Relaxed point defects in Nb9PO25 (C2)

Each is one defect in a periodic cell, named by the atoms that it adds and removes. Nearby atoms may have rearranged, and its site needn't be the most stable one. Unless it was free, the lattice is the bulk crystal's, which may come from another functional.

O in place of one P atom (Nb27O76P2, charge -4, atomic moments summing to 0.9 μB), loosely relaxed in r2SCAN:
105
Lattice="0 -11.5001 0 0.0005 -5.75 11.0685 -11.0697 -5.75 -0.0003" pbc="T T T"
O -11.067 -11.431 0.045
Nb -10.989 -17.106 0.058
O -0.117 -9.521 0.064
O -0.146 -1.839 0.074
O -4.351 -11.445 0.493
O -4.335 -3.767 0.502
O -4.319 -7.626 0.562
O -9.203 -13.426 0.703
O -9.199 -9.496 0.695
O -9.209 -5.724 0.807
Nb -7.341 -5.726 1.138
Nb -7.427 -13.403 1.214
Nb -7.467 -9.535 1.33
O -6.99 -15.301 1.519
O -6.938 -7.626 1.49
O -7.062 -11.473 1.614
O -0.775 -11.481 1.88
O -0.702 -7.623 1.876
O -0.679 -3.837 1.864
O -5.4 -13.391 2.194
O -5.366 -9.549 2.233
O -5.387 -5.722 2.21
Nb -4.854 -11.489 2.315
Nb -4.843 -3.824 2.359
Nb -4.881 -7.671 2.483
O -3.182 -7.612 3.042
O -3.19 -3.855 3.04
O -3.234 -11.538 3.074
O -8.081 -13.534 3.212
O -7.975 -9.339 3.212
O -7.994 -17.238 3.252
Nb -1.181 -11.512 3.674
Nb -1.124 -7.683 3.679
Nb -1.096 -3.824 3.67
O -1.534 -9.596 4.037
O -1.558 -13.413 4.059
O -1.434 -5.756 4.094
O -5.872 -11.574 4.164
O -5.746 -15.247 4.274
O -5.779 -7.516 4.294
O -10.528 -17.257 4.365
O -10.484 -13.528 4.364
O -7.143 -11.512 4.448
O -10.53 -9.479 4.409
Nb -8.605 -17.23 4.929
Nb -8.55 -13.322 4.949
Nb -8.421 -9.611 5.042
O -4.151 -9.555 5.039
O -4.271 -13.583 5.303
O -4.235 -5.87 5.297
O -8.819 -15.332 5.443
O -9.179 -11.496 5.422
O -8.878 -7.632 5.464
P -5.505 -14.463 5.562
O -2.223 -11.531 5.649
O -2.148 -7.656 5.64
P -5.497 -6.686 5.557
O -2.188 -15.347 5.663
O -6.754 -17.347 5.812
O -6.766 -13.62 5.834
Nb -2.697 -9.577 6.004
O -7.019 -9.536 6.098
Nb -2.455 -13.392 6.156
Nb -2.321 -5.75 6.159
O -0.542 -13.428 6.721
O -0.532 -9.62 6.678
O -5.259 -15.266 6.833
O -5.26 -7.536 6.81
O -5.045 -11.498 6.927
O -0.545 -5.79 6.869
O -9.537 -17.242 7.05
O -9.53 -13.417 6.999
O -9.58 -9.584 7.078
Nb -9.877 -19.154 7.398
Nb -9.949 -15.321 7.368
Nb -9.775 -11.503 7.496
O -3.122 -9.496 7.847
O -3.084 -5.733 7.82
O -3.026 -13.41 7.863
O -7.841 -11.577 7.907
O -7.866 -19.128 8.086
O -7.854 -15.32 8.087
Nb -6.019 -11.469 8.379
Nb -6.161 -19.156 8.642
Nb -6.196 -15.313 8.748
O -5.648 -17.218 8.853
O -5.643 -13.405 8.913
O -5.682 -9.519 8.888
O -10.337 -19.154 9.218
O -10.361 -15.25 9.212
O -10.27 -11.495 9.3
O -4.002 -15.304 9.562
O -4.064 -11.464 9.561
O -4.037 -7.62 9.564
Nb -3.568 -17.218 9.782
Nb -3.595 -9.555 9.761
Nb -3.666 -13.379 9.886
O -1.825 -17.212 10.295
O -1.858 -13.327 10.317
O -1.847 -9.606 10.328
O -6.727 -11.44 10.525
O -6.684 -19.064 10.573
O -6.662 -15.34 10.629
Nb -11.055 -15.174 11.043
Nb -0.005 -13.269 11.05

Nb in place of one O atom (Nb28O74P3, charge +1), loosely relaxed in r2SCAN:
105
Lattice="0 -11.5001 0 0.0005 -5.75 11.0685 -11.0697 -5.75 -0.0003" pbc="T T T"
O -0.154 -9.5 0.078
O -0.097 -1.826 0.07
O -4.381 -11.423 0.501
O -4.396 -7.471 0.492
O -4.438 -3.854 0.509
O -9.168 -5.669 0.588
O -9.191 -13.386 0.678
O -9.185 -9.529 0.661
Nb -7.411 -13.387 1.181
Nb -7.431 -9.538 1.208
Nb -7.458 -5.703 1.293
O -7.024 -11.455 1.5
O -7.019 -15.294 1.594
O -7.021 -7.616 1.565
O -0.593 -11.494 1.888
O -0.666 -7.588 1.868
O -0.617 -3.881 1.864
O -5.404 -13.371 2.169
O -5.395 -9.527 2.178
Nb -4.915 -11.493 2.368
Nb -4.914 -7.657 2.418
O -5.439 -5.697 2.361
Nb -4.918 -15.325 2.452
O -3.178 -3.835 2.921
O -3.229 -11.544 3.046
O -3.201 -7.731 2.973
O -8.182 -17.225 3.189
O -8.038 -13.386 3.208
O -8.059 -9.541 3.2
Nb -1.235 -11.546 3.565
Nb -1.215 -7.678 3.595
Nb -1.212 -3.908 3.575
O -1.574 -13.477 4.046
O -1.562 -9.624 4.034
O -1.567 -5.786 4.014
O -5.867 -11.327 4.186
O -5.586 -14.99 4.331
O -5.739 -7.63 4.28
O -10.582 -13.503 4.402
O -10.599 -9.609 4.425
O -10.622 -17.342 4.47
Nb -8.736 -17.247 4.915
Nb -8.682 -13.411 4.882
Nb -8.698 -9.574 4.885
O -4.314 -5.838 5.243
O -8.825 -15.356 5.42
O -8.903 -11.526 5.368
O -8.83 -7.701 5.429
P -5.66 -10.644 5.55
O -4.307 -9.843 5.504
P -5.551 -6.696 5.49
O -2.375 -15.39 5.583
P -5.528 -14.219 5.648
O -4.339 -13.226 5.624
O -2.332 -7.691 5.608
O -6.816 -17.354 5.66
O -2.184 -11.581 5.681
O -6.839 -13.453 5.839
O -6.875 -9.757 5.841
Nb -2.19 -13.535 6.099
Nb -2.198 -9.585 6.087
Nb -2.452 -5.795 6.143
O -0.562 -5.787 6.632
O -0.454 -13.555 6.718
O -0.441 -9.631 6.698
O -5.306 -15.175 6.819
O -5.322 -7.512 6.768
O -9.537 -13.438 7.012
O -9.514 -9.613 7.014
O -9.53 -17.283 7.053
Nb -3.897 -11.378 7.143
Nb -9.888 -11.512 7.385
Nb -9.72 -19.2 7.489
Nb -9.737 -15.332 7.473
O -2.983 -13.182 7.834
O -3.052 -5.743 7.843
O -2.989 -9.644 7.89
O -7.813 -19.191 8.065
O -7.821 -15.399 8.067
O -7.957 -11.551 8.067
Nb -6.087 -7.688 8.637
Nb -6.113 -15.344 8.691
O -5.634 -9.585 8.742
O -5.647 -13.377 8.81
Nb -6.302 -11.524 8.798
O -5.634 -17.219 8.864
O -10.337 -19.221 9.213
O -10.346 -15.24 9.201
O -10.438 -11.456 9.154
O -4.038 -11.455 9.328
O -3.996 -15.277 9.5
O -4.027 -7.645 9.518
Nb -3.598 -17.218 9.848
Nb -3.619 -13.397 9.878
Nb -3.636 -9.525 9.903
O -1.861 -13.368 10.349
O -1.868 -17.234 10.376
O -1.88 -9.529 10.409
O -6.646 -19.167 10.542
O -6.631 -15.21 10.566
O -6.569 -11.418 10.668
Nb -11.015 -22.813 11.007
Nb -11.051 -15.146 11.046
O -0.061 -11.419 11.014
Nb -11.036 -18.995 11.057

Nb in place of one O atom (Nb28O74P3, charge +3), loosely relaxed in r2SCAN:
105
Lattice="0 -11.5001 0 0.0005 -5.75 11.0685 -11.0697 -5.75 -0.0003" pbc="T T T"
Nb -11.003 -9.393 0.002
O -0.123 -9.508 0.081
O -0.056 -1.829 0.09
O -4.356 -11.403 0.502
O -4.337 -7.506 0.482
O -9.159 -9.585 0.643
O -4.435 -3.822 0.555
O -9.188 -13.372 0.672
O -9.193 -5.703 0.655
Nb -7.414 -13.42 1.159
Nb -7.397 -9.569 1.189
Nb -7.492 -5.725 1.343
O -6.995 -11.492 1.447
O -7.013 -7.622 1.52
O -7.041 -15.304 1.634
O -0.701 -7.579 1.837
O -0.668 -11.491 1.863
O -0.617 -3.862 1.881
O -5.402 -13.382 2.188
O -5.4 -9.544 2.174
O -5.435 -5.72 2.321
Nb -4.906 -11.521 2.388
Nb -4.898 -7.68 2.408
Nb -4.933 -15.348 2.492
O -3.202 -7.751 2.997
O -3.204 -3.822 3.008
O -3.229 -11.546 3.056
O -8.147 -17.228 3.221
O -8.031 -13.353 3.187
O -8.065 -9.549 3.174
Nb -1.226 -11.523 3.561
Nb -1.199 -7.657 3.582
Nb -1.221 -3.888 3.58
O -1.56 -5.772 4.023
O -1.57 -13.447 4.099
O -1.55 -9.617 4.054
O -5.827 -11.295 4.199
O -5.698 -15.069 4.325
O -5.732 -7.628 4.265
O -10.572 -13.515 4.376
O -10.615 -9.603 4.442
O -10.624 -17.321 4.465
Nb -8.734 -17.23 4.943
Nb -8.662 -13.391 4.865
Nb -8.711 -9.558 4.858
O -4.311 -5.841 5.239
O -8.81 -15.346 5.425
O -8.911 -11.519 5.372
O -8.855 -7.694 5.419
O -4.33 -13.323 5.509
P -5.554 -6.705 5.482
O -2.343 -15.373 5.649
P -5.543 -14.249 5.612
P -5.675 -10.608 5.563
O -4.318 -9.785 5.594
O -2.274 -7.672 5.602
O -6.819 -17.375 5.672
O -2.342 -11.55 5.699
O -6.833 -13.442 5.819
O -6.898 -9.728 5.818
Nb -2.229 -13.506 6.096
Nb -2.169 -9.543 6.103
Nb -2.483 -5.783 6.145
O -0.407 -9.699 6.639
O -0.571 -5.78 6.655
O -5.332 -15.183 6.812
O -0.519 -13.507 6.788
O -5.305 -7.513 6.764
O -9.55 -13.431 7.012
O -9.541 -9.6 7.01
O -9.501 -17.282 7.056
Nb -3.94 -11.155 7.263
Nb -9.91 -11.499 7.369
Nb -9.73 -19.193 7.486
Nb -9.733 -15.312 7.482
O -3.093 -12.988 7.777
O -3.087 -5.799 7.831
O -2.853 -9.547 7.948
O -7.79 -19.248 8.023
O -7.923 -11.549 8.021
O -7.828 -15.401 8.08
O -5.487 -9.705 8.499
Nb -6.075 -7.74 8.612
Nb -6.11 -15.375 8.668
O -5.656 -13.378 8.832
O -5.668 -17.269 8.86
Nb -6.336 -11.553 8.859
O -10.268 -19.205 9.223
O -10.391 -15.229 9.186
O -10.377 -11.451 9.168
O -3.99 -15.3 9.438
O -4.032 -11.432 9.439
O -4.067 -7.666 9.544
Nb -3.607 -17.239 9.86
Nb -3.607 -13.419 9.857
Nb -3.594 -9.52 9.98
O -1.824 -13.432 10.229
O -1.853 -17.257 10.32
O -6.647 -19.336 10.495
O -1.865 -9.5 10.488
O -6.602 -15.228 10.555
O -6.629 -11.306 10.674
Nb -11.028 -22.815 10.989
Nb -11.047 -18.986 11.048
O -0.1 -11.419 10.999

Nb in place of one O atom (Nb28O74P3, charge +5), loosely relaxed in r2SCAN:
105
Lattice="0 -11.5001 0 0.0005 -5.75 11.0685 -11.0697 -5.75 -0.0003" pbc="T T T"
Nb -0.02 -7.776 0.057
O -10.302 -7.546 0.152
O -10.794 -15.47 0.284
O -4.507 -11.335 0.422
O -4.52 -7.59 0.473
O -4.49 -3.827 0.464
O -9.208 -13.242 0.633
O -9.245 -9.638 0.896
Nb -7.349 -9.669 1.122
Nb -7.466 -13.337 1.2
Nb -7.358 -5.599 1.186
O -7.375 -7.64 1.29
O -7.195 -15.234 1.648
O -7.012 -11.473 1.699
O -0.665 -7.646 1.883
Nb -9.365 -7.514 1.886
O -0.608 -3.529 1.875
O -0.037 -11.896 2.008
O -5.325 -13.381 2.177
O -5.503 -9.525 2.221
O -5.591 -5.758 2.171
Nb -4.795 -11.522 2.35
Nb -4.853 -7.69 2.393
Nb -4.895 -3.827 2.364
O -3.005 -11.485 2.682
O -3.204 -3.952 2.926
O -3.178 -7.701 2.962
O -8.366 -8.949 3.146
O -8.475 -6.053 3.106
O -8.052 -13.299 3.22
Nb -1.155 -11.53 3.632
Nb -1.224 -3.825 3.627
Nb -1.156 -7.67 3.68
O -1.6 -13.425 4.029
O -1.476 -9.628 3.972
O -1.526 -5.752 4.031
O -5.731 -15.2 4.215
O -5.496 -11.424 4.221
O -5.728 -7.536 4.212
O -10.535 -13.465 4.424
O -10.59 -9.594 4.406
O -10.63 -17.348 4.592
Nb -8.619 -13.331 4.912
Nb -8.694 -9.477 4.931
Nb -8.711 -17.191 5.004
O -4.248 -13.526 5.294
O -4.242 -9.61 5.332
O -8.842 -15.332 5.391
O -8.867 -11.463 5.402
O -4.271 -5.892 5.368
P -5.513 -14.357 5.474
P -5.464 -10.516 5.454
O -6.784 -9.733 5.463
O -8.813 -7.655 5.545
P -5.561 -6.709 5.485
O -6.804 -17.294 5.563
O -2.235 -15.341 5.637
O -2.244 -11.499 5.561
O -2.195 -7.688 5.631
O -6.768 -13.509 5.718
Nb -2.419 -13.367 6.167
Nb -2.385 -9.557 6.168
Nb -2.417 -5.709 6.152
O -5.305 -15.22 6.736
O -0.524 -13.436 6.668
O -0.486 -9.649 6.684
O -0.5 -5.8 6.671
O -5.349 -11.312 6.76
O -5.502 -7.547 6.759
O -9.497 -17.243 7.04
O -9.512 -13.402 7.043
O -9.541 -9.57 6.975
Nb -9.874 -11.482 7.407
Nb -9.906 -19.163 7.483
Nb -9.862 -15.287 7.462
O -3.033 -13.304 7.867
O -2.976 -9.568 7.875
O -2.915 -5.683 7.899
O -7.844 -15.352 7.994
O -7.855 -11.473 7.972
O -7.934 -19.214 8.178
Nb -6.139 -15.311 8.538
Nb -6.177 -11.479 8.587
Nb -6.21 -19.181 8.667
O -5.625 -17.208 8.785
O -5.641 -9.54 8.844
O -5.702 -13.359 8.858
O -10.484 -19.277 9.239
O -10.373 -11.455 9.244
O -10.351 -15.24 9.255
O -4.067 -15.28 9.478
O -4.058 -7.624 9.516
O -4.03 -11.451 9.569
Nb -3.733 -17.217 9.791
Nb -3.617 -9.538 9.846
Nb -3.635 -13.387 9.858
O -6.746 -15.391 10.492
O -1.892 -13.596 10.463
O -6.964 -11.305 10.481
O -1.85 -9.306 10.462
O -6.632 -19.042 10.597
O -1.927 -17.366 10.575
Nb -0.129 -17.257 10.977
O -0.117 -11.512 11.056
Nb -0.024 -9.701 11.06

Nb in place of one O atom (Nb28O74P3, charge +7), loosely relaxed in r2SCAN:
105
Lattice="0 -11.5001 0 0.0005 -5.75 11.0685 -11.0697 -5.75 -0.0003" pbc="T T T"
Nb -0.054 -7.74 0.054
O -10.183 -7.467 0.147
O -0.209 -5.705 0.089
O -10.905 -15.447 0.231
O -4.51 -11.32 0.433
O -4.556 -3.824 0.431
O -4.594 -7.589 0.481
O -9.208 -13.256 0.583
O -9.239 -9.669 0.799
Nb -7.369 -9.647 1.07
Nb -7.49 -13.349 1.181
O -7.673 -7.607 1.231
Nb -7.132 -5.653 1.322
O -7.037 -11.472 1.647
O -7.209 -15.294 1.662
O -0.548 -7.63 1.924
O -0.148 -11.953 1.985
Nb -9.656 -7.71 2.003
O -0.216 -3.225 2.046
O -5.332 -13.368 2.176
O -5.564 -9.513 2.215
O -5.438 -5.758 2.216
Nb -4.847 -11.503 2.346
Nb -4.764 -3.748 2.329
Nb -4.745 -7.764 2.402
O -3.044 -11.456 2.7
O -3.014 -3.844 2.696
O -3.064 -7.892 2.907
O -8.629 -6.072 2.875
O -8.573 -8.999 3.145
O -8.06 -13.31 3.207
Nb -1.247 -11.517 3.638
Nb -1.102 -7.653 3.698
Nb -1.199 -3.817 3.722
O -1.413 -9.633 4.019
O -1.566 -5.747 3.967
O -1.623 -13.423 4.059
O -5.558 -15.21 4.187
O -5.49 -11.408 4.23
O -5.666 -7.575 4.171
O -10.627 -17.459 4.508
O -10.515 -13.425 4.487
O -10.618 -9.676 4.539
Nb -8.772 -17.206 4.915
Nb -8.582 -13.346 4.914
Nb -8.689 -9.501 5.011
O -8.873 -15.359 5.345
O -4.27 -5.904 5.344
O -6.821 -17.284 5.352
O -4.225 -13.49 5.362
O -6.773 -9.702 5.427
O -4.239 -9.632 5.416
P -5.578 -6.695 5.423
P -5.453 -14.382 5.468
O -8.801 -11.482 5.457
P -5.474 -10.524 5.48
O -8.782 -7.648 5.527
O -2.234 -15.345 5.6
O -2.225 -11.495 5.578
O -2.193 -7.686 5.635
O -6.743 -13.585 5.678
Nb -2.388 -13.362 6.202
Nb -2.364 -9.549 6.186
Nb -2.431 -5.723 6.158
O -0.496 -13.469 6.647
O -0.501 -5.794 6.636
O -5.277 -15.267 6.72
O -0.461 -9.664 6.665
O -5.599 -7.485 6.724
O -5.445 -11.332 6.772
O -9.474 -17.247 6.972
O -9.525 -9.567 6.991
O -9.502 -13.418 7.059
Nb -9.844 -15.301 7.438
Nb -9.891 -11.499 7.417
Nb -9.887 -19.136 7.495
O -2.983 -13.31 7.913
O -2.888 -9.567 7.929
O -2.929 -5.672 7.893
O -7.844 -15.362 7.988
O -7.906 -11.46 8.11
O -7.957 -19.239 8.214
Nb -6.127 -15.297 8.508
Nb -6.2 -11.466 8.636
Nb -6.217 -19.177 8.66
O -5.645 -17.202 8.799
O -5.688 -13.351 8.833
O -5.63 -9.535 8.824
O -10.529 -19.127 9.237
O -10.415 -15.298 9.243
O -10.465 -11.479 9.227
O -4.067 -15.268 9.482
O -4.069 -7.621 9.495
O -4.015 -11.432 9.587
Nb -3.77 -17.194 9.788
Nb -3.61 -9.506 9.834
Nb -3.655 -13.36 9.862
O -6.712 -15.355 10.478
O -1.931 -13.549 10.539
O -6.619 -19.081 10.601
O -1.969 -17.414 10.561
O -6.828 -11.352 10.598
O -1.884 -9.227 10.632
Nb -0.196 -17.245 10.97
Nb -0.039 -9.676 11.017

Nb in place of one O atom (Nb28O74P3, charge +4, atomic moments summing to 0.9 μB), loosely relaxed in r2SCAN:
105
Lattice="0 -11.5001 0 0.0005 -5.75 11.0685 -11.0697 -5.75 -0.0003" pbc="T T T"
O -0.122 -9.506 0.125
O -0.067 -1.823 0.088
O -4.354 -11.445 0.497
O -4.348 -7.465 0.496
O -4.415 -3.871 0.52
O -9.17 -13.39 0.645
O -9.157 -9.56 0.602
O -9.176 -5.714 0.618
Nb -7.407 -13.419 1.158
Nb -7.415 -9.565 1.191
O -7.002 -11.486 1.441
Nb -7.504 -5.727 1.38
O -7.015 -7.618 1.546
O -7.024 -15.302 1.641
O -0.686 -7.551 1.834
O -0.666 -11.501 1.866
O -0.612 -3.856 1.861
O -5.39 -13.38 2.158
O -5.391 -9.54 2.155
Nb -4.914 -11.51 2.381
Nb -4.906 -7.674 2.414
O -5.445 -5.706 2.369
Nb -4.93 -15.333 2.489
O -3.182 -3.819 2.941
O -3.205 -7.751 3.01
O -3.249 -11.532 3.087
O -8.199 -17.206 3.22
O -8.027 -13.357 3.181
O -8.078 -9.548 3.163
Nb -1.244 -11.524 3.549
Nb -1.211 -7.632 3.554
Nb -1.229 -3.877 3.554
O -1.564 -5.761 4.016
O -1.59 -13.433 4.099
O -1.579 -9.613 4.059
O -5.871 -11.289 4.176
O -5.739 -7.65 4.269
O -5.56 -14.958 4.353
O -10.587 -13.526 4.374
O -10.631 -9.576 4.438
O -10.653 -17.301 4.488
Nb -8.688 -13.386 4.85
Nb -8.731 -9.554 4.846
Nb -8.765 -17.223 4.953
O -4.317 -5.858 5.232
O -8.807 -15.338 5.432
O -8.927 -11.511 5.362
O -8.852 -7.685 5.419
P -5.714 -10.622 5.548
P -5.57 -6.713 5.476
O -6.823 -17.363 5.644
O -2.389 -15.35 5.605
O -4.313 -9.887 5.642
O -2.276 -7.658 5.633
P -5.54 -14.178 5.668
O -4.372 -13.159 5.674
O -6.865 -13.436 5.838
O -2.321 -11.534 5.79
O -6.912 -9.72 5.818
Nb -2.147 -13.511 6.12
Nb -2.088 -9.488 6.072
Nb -2.508 -5.736 6.138
O -0.378 -9.593 6.622
O -0.592 -5.765 6.628
O -5.319 -15.153 6.831
O -0.456 -13.547 6.757
O -5.322 -7.518 6.76
O -9.54 -13.417 7.014
O -9.521 -9.598 7.004
O -9.519 -17.269 7.061
Nb -4.026 -11.363 7.216
Nb -9.934 -11.485 7.356
Nb -9.666 -19.19 7.499
Nb -9.66 -15.291 7.502
O -3.041 -13.101 7.799
O -2.889 -9.783 7.823
O -3.091 -5.737 7.827
O -7.773 -19.235 8.039
O -7.802 -15.412 8.094
O -7.977 -11.557 8.084
O -5.526 -9.731 8.52
Nb -6.046 -7.758 8.623
Nb -6.075 -15.388 8.698
O -5.661 -13.377 8.833
O -5.642 -17.282 8.87
Nb -6.391 -11.562 8.917
O -10.436 -11.415 9.145
O -10.291 -19.219 9.208
O -10.391 -15.221 9.168
O -4.056 -11.478 9.358
O -3.991 -15.314 9.483
O -4.008 -7.709 9.466
Nb -3.592 -17.266 9.864
Nb -3.604 -13.438 9.883
Nb -3.604 -9.566 9.946
O -1.85 -17.263 10.334
O -1.83 -13.424 10.276
O -1.858 -9.535 10.4
O -6.604 -19.334 10.498
O -6.587 -15.213 10.561
O -6.595 -11.324 10.726
Nb -11.015 -22.807 10.984
Nb -11.031 -18.985 11.032
Nb -11.018 -15.135 11.049
O -0.064 -11.419 11.012

Nb in place of one O atom (Nb28O74P3, charge +6, atomic moments summing to 0.9 μB), loosely relaxed in r2SCAN:
105
Lattice="0 -11.5001 0 0.0005 -5.75 11.0685 -11.0697 -5.75 -0.0003" pbc="T T T"
Nb -0.026 -7.762 0.06
O -10.245 -7.523 0.089
O -0.166 -5.727 0.104
O -10.851 -15.464 0.245
O -4.5 -11.344 0.427
O -4.557 -3.825 0.428
O -4.562 -7.589 0.469
O -9.194 -13.261 0.588
O -9.231 -9.649 0.832
Nb -7.353 -9.661 1.094
Nb -7.469 -13.343 1.192
O -7.535 -7.647 1.287
Nb -7.272 -5.637 1.288
O -7.197 -15.267 1.669
O -7.018 -11.48 1.68
O -0.583 -7.66 1.915
O -0.121 -11.934 1.994
Nb -9.584 -7.679 1.954
O -0.293 -3.225 1.974
O -5.322 -13.38 2.184
O -5.525 -9.524 2.216
O -5.536 -5.765 2.182
Nb -4.811 -3.789 2.328
Nb -4.822 -11.513 2.352
Nb -4.798 -7.728 2.387
O -3.03 -11.46 2.696
O -3.069 -3.898 2.733
O -3.117 -7.778 2.923
O -8.575 -6.098 2.998
O -8.086 -13.313 3.203
O -8.47 -9.025 3.154
Nb -1.207 -11.508 3.634
Nb -1.131 -7.645 3.691
Nb -1.189 -3.789 3.659
O -1.629 -13.41 4.042
O -1.46 -9.618 4.001
O -1.529 -5.728 3.971
O -5.589 -15.214 4.196
O -5.487 -11.41 4.236
O -5.684 -7.564 4.188
O -10.536 -13.447 4.477
O -10.615 -9.603 4.499
O -10.64 -17.393 4.557
Nb -8.609 -13.346 4.911
Nb -8.749 -17.207 4.953
Nb -8.673 -9.496 4.979
O -4.238 -13.492 5.348
O -6.811 -17.281 5.423
O -8.859 -15.35 5.37
O -8.833 -11.475 5.427
O -4.241 -9.626 5.406
P -5.57 -6.698 5.443
O -4.27 -5.897 5.355
P -5.473 -14.373 5.468
P -5.466 -10.531 5.487
O -6.771 -9.72 5.465
O -8.789 -7.653 5.539
O -2.235 -15.332 5.589
O -2.233 -11.489 5.574
O -2.201 -7.675 5.63
O -6.756 -13.562 5.668
Nb -2.423 -5.699 6.146
Nb -2.398 -13.356 6.182
Nb -2.367 -9.542 6.175
O -0.506 -13.456 6.648
O -0.501 -5.793 6.63
O -5.295 -15.244 6.728
O -0.467 -9.653 6.663
O -5.57 -7.502 6.737
O -5.407 -11.338 6.782
O -9.482 -17.249 7.003
O -9.532 -9.568 6.993
O -9.51 -13.415 7.06
Nb -9.85 -15.3 7.447
Nb -9.889 -11.489 7.407
Nb -9.896 -19.148 7.49
O -2.997 -13.308 7.893
O -2.907 -9.567 7.913
O -2.917 -5.659 7.888
O -7.846 -15.359 8.003
O -7.89 -11.474 8.049
O -7.952 -19.227 8.213
Nb -6.133 -15.303 8.526
Nb -6.203 -11.476 8.632
Nb -6.214 -19.176 8.663
O -5.631 -17.205 8.792
O -5.701 -13.356 8.85
O -5.643 -9.54 8.832
O -10.523 -19.164 9.236
O -10.409 -15.313 9.245
O -10.439 -11.452 9.219
O -4.06 -15.275 9.484
O -4.057 -7.624 9.491
O -4.031 -11.442 9.577
Nb -3.746 -17.206 9.787
Nb -3.622 -9.524 9.827
Nb -3.636 -13.374 9.855
O -6.71 -15.381 10.487
O -1.91 -13.556 10.513
O -6.61 -19.065 10.603
O -1.943 -17.398 10.56
O -6.934 -11.334 10.566
O -1.89 -9.285 10.598
Nb -0.157 -17.271 10.974
Nb -0.042 -9.683 11.036

P in place of one O atom (Nb27O74P4, charge +1), loosely relaxed in r2SCAN:
105
Lattice="0 -11.5001 0 0.0005 -5.75 11.0685 -11.0697 -5.75 -0.0003" pbc="T T T"
Nb -0.058 -3.667 0.047
O -4.408 -11.569 0.445
O -4.296 -3.743 0.543
O -4.461 -7.66 0.553
O -9.186 -13.348 0.668
O -9.29 -9.578 0.815
O -9.229 -5.773 0.762
Nb -7.413 -13.41 1.196
Nb -7.481 -9.585 1.215
Nb -7.485 -5.757 1.335
O -7.03 -11.482 1.528
O -7.035 -15.312 1.567
O -7.06 -7.661 1.593
O -0.713 -11.468 1.832
O -0.854 -3.769 1.834
O -0.605 -7.561 1.882
O -5.421 -13.404 2.246
O -5.424 -9.577 2.19
O -5.396 -5.732 2.242
Nb -4.866 -11.522 2.327
Nb -4.903 -7.706 2.446
Nb -4.925 -3.859 2.469
O -3.18 -11.452 2.96
O -3.183 -7.665 3.007
O -3.251 -3.856 3.091
O -8.071 -13.373 3.21
O -8.004 -17.175 3.29
O -8.002 -9.561 3.253
Nb -1.177 -11.505 3.615
Nb -1.191 -7.556 3.597
Nb -1.192 -3.755 3.669
O -1.581 -13.373 4.032
O -1.496 -9.526 4.09
O -1.53 -5.689 4.054
O -5.711 -11.377 4.194
O -10.522 -17.274 4.344
O -5.863 -15.244 4.282
O -10.52 -9.562 4.318
O -5.817 -7.498 4.27
O -10.571 -13.423 4.436
Nb -8.671 -13.367 4.901
Nb -8.597 -9.546 4.942
Nb -8.646 -17.187 4.98
O -4.194 -9.505 5
O -4.309 -13.601 5.234
P -5.38 -10.416 5.334
O -4.294 -5.847 5.318
O -8.856 -15.312 5.441
O -8.851 -11.486 5.413
O -8.827 -7.663 5.439
P -5.589 -14.394 5.528
P -5.55 -6.694 5.549
O -2.249 -15.254 5.635
O -2.109 -11.431 5.565
O -6.697 -9.733 5.746
O -2.231 -7.588 5.67
O -6.802 -17.345 5.823
O -6.788 -13.47 5.775
Nb -2.261 -9.467 5.995
Nb -2.435 -5.602 6.143
Nb -2.573 -13.251 6.229
O -0.573 -13.375 6.628
O -0.542 -5.748 6.712
O -5.339 -15.209 6.798
O -5.321 -7.579 6.779
O -0.646 -9.508 6.942
O -9.595 -17.218 7.014
O -9.553 -13.415 7.039
P -4.442 -11.395 7.022
O -9.549 -9.575 6.995
Nb -9.956 -19.158 7.374
Nb -9.88 -11.483 7.431
Nb -9.817 -15.303 7.525
O -3.456 -10.139 7.478
O -3.066 -17.107 7.825
O -7.843 -15.374 8.012
O -2.875 -13.615 7.98
O -7.834 -11.548 7.971
O -7.895 -19.199 8.052
Nb -6.2 -7.745 8.628
Nb -6.153 -15.405 8.672
O -5.681 -17.282 8.829
O -5.665 -13.448 8.89
Nb -6.269 -11.596 8.854
O -5.683 -9.627 8.861
O -10.418 -19.15 9.161
O -10.285 -11.446 9.217
O -10.226 -15.295 9.281
O -3.985 -7.72 9.354
O -4.118 -15.381 9.597
O -4 -11.552 9.651
Nb -3.614 -17.31 9.8
Nb -3.616 -13.487 9.94
Nb -3.666 -9.615 9.896
O -1.847 -9.535 10.111
O -1.861 -17.229 10.314
O -6.791 -15.294 10.543
O -1.894 -13.497 10.535
O -6.635 -19.157 10.557
O -6.638 -11.426 10.707
O -0.133 -11.419 10.937
Nb -11.028 -18.988 11.029
O -0.006 -15.257 11.036
O -0.079 -7.599 10.968
Nb -11.062 -22.83 11.057
